Relaxed structures: Pm-3m YZn(110) on Pnma Pd3B(010)

3 cells of YZn(110) on 2 of Pd3B(010), with [1-10] along [001]; the film is strained by +2.7% and −3.4% in the plane and +0.0% along its normal. The learned potential PET-MAD placed the film on the substrate, for up to three pairs of terminations. DFT then relaxed up to 6 Å on each side of the interface, with the rest of the substrate held and the rest of the film rigid, and the same atoms of each slab alone.

The interface (16 B, 48 Pd, 15 Y and 15 Zn atoms), relaxed in r2SCAN+rVV10:
94
Lattice="4.8517 0 0 0 10.9473 0 0 0 40.32" pbc="T T F"
Pd 0.831 1.691 7.185
Pd 1.579 4.426 7.187
Pd 0.831 7.165 7.185
Pd 1.579 9.899 7.187
Pd 3.222 2.488 8.414
Pd 4.047 5.225 8.418
Pd 3.222 7.962 8.414
Pd 4.047 10.698 8.418
B 2.094 0.587 8.489
B 0.325 3.324 8.494
B 2.094 6.061 8.489
B 0.325 8.797 8.494
Pd 0.865 1.747 9.859
Pd 1.558 4.485 9.861
Pd 0.865 7.22 9.859
Pd 1.558 9.958 9.861
Pd 3.289 0.953 10.889
Pd 3.986 3.689 10.889
Pd 3.289 6.427 10.889
Pd 3.986 9.163 10.889
Pd 0.762 0.208 12.258
B 4.537 2.125 12.258
Pd 1.664 2.945 12.258
B 2.741 4.862 12.258
Pd 0.762 5.682 12.258
B 4.537 7.599 12.258
Pd 1.664 8.418 12.258
B 2.741 10.336 12.258
Pd 3.272 0.985 13.618
Pd 4.005 3.722 13.618
Pd 3.272 6.458 13.618
Pd 4.005 9.195 13.618
Pd 0.847 1.752 14.702
Pd 1.579 4.489 14.702
Pd 0.847 7.226 14.702
Pd 1.579 9.963 14.702
B 2.111 0.612 16.062
Pd 3.188 2.529 16.062
B 0.315 3.348 16.062
Pd 4.09 5.266 16.062
B 2.111 6.085 16.062
Pd 3.188 8.002 16.062
B 0.315 8.822 16.062
Pd 4.09 10.739 16.062
Pd 0.848 1.759 17.437
Pd 1.583 4.484 17.413
Pd 0.833 7.239 17.397
Pd 1.591 9.987 17.416
Pd 3.274 1.013 18.542
Pd 4.006 3.737 18.495
Pd 3.26 6.468 18.474
Pd 4.022 9.222 18.515
B 4.563 2.124 19.812
B 2.726 4.858 19.791
Pd 0.779 5.68 19.811
B 4.561 7.608 19.762
Pd 1.66 8.393 19.804
B 2.755 10.347 19.822
Pd 0.808 0.165 19.922
Pd 1.635 2.938 19.946
Pd 3.977 3.685 21.199
Pd 3.359 6.433 21.18
Pd 3.336 0.925 21.293
Pd 3.909 9.143 21.277
Y 1.013 1.467 22.626
Y 1.235 5.027 22.562
Y 1.417 8.69 22.65
Zn 3.488 3.1 23.5
Zn 3.798 6.981 23.499
Zn 3.667 10.516 23.461
Zn 1.232 3.204 25.222
Zn 1.241 6.882 25.202
Zn 1.227 10.526 25.151
Y 3.645 1.357 25.728
Y 3.662 5.044 25.651
Y 3.668 8.722 25.725
Y 1.232 1.397 28.154
Zn 3.658 3.222 28.154
Y 1.232 5.046 28.154
Zn 3.658 6.871 28.154
Y 1.232 8.695 28.154
Zn 3.658 10.52 28.154
Y 3.659 1.395 30.622
Y 3.659 5.044 30.622
Y 3.659 8.694 30.622
Zn 1.237 3.222 30.763
Zn 1.237 6.872 30.763
Zn 1.237 10.521 30.763
Zn 3.659 3.22 32.991
Zn 3.659 6.869 32.991
Zn 3.659 10.518 32.991
Y 1.234 1.395 33.206
Y 1.234 5.044 33.206
Y 1.234 8.693 33.206

The strained slab of Pm-3m YZn(110) alone (15 Y and 15 Zn atoms), relaxed in r2SCAN+rVV10:
30
Lattice="4.8517 0 0 0 10.9473 0 0 0 24" pbc="T T F"
Y 1.232 1.417 6.983
Y 1.232 5.066 6.983
Y 1.232 8.715 6.983
Zn 3.657 3.242 7.165
Zn 3.657 6.891 7.165
Zn 3.657 10.54 7.165
Zn 1.233 3.241 9.399
Zn 1.233 6.891 9.399
Zn 1.233 10.54 9.399
Y 3.658 1.416 9.538
Y 3.658 5.066 9.538
Y 3.658 8.715 9.538
Y 1.232 1.417 11.998
Zn 3.657 3.242 11.998
Y 1.232 5.066 11.998
Zn 3.657 6.891 11.998
Y 1.232 8.716 11.998
Zn 3.657 10.54 11.998
Y 3.658 1.416 14.466
Y 3.658 5.065 14.466
Y 3.658 8.714 14.466
Zn 1.236 3.243 14.607
Zn 1.236 6.892 14.607
Zn 1.236 10.541 14.607
Zn 3.658 3.241 16.835
Zn 3.658 6.89 16.835
Zn 3.658 10.539 16.835
Y 1.233 1.415 17.05
Y 1.233 5.064 17.05
Y 1.233 8.714 17.05
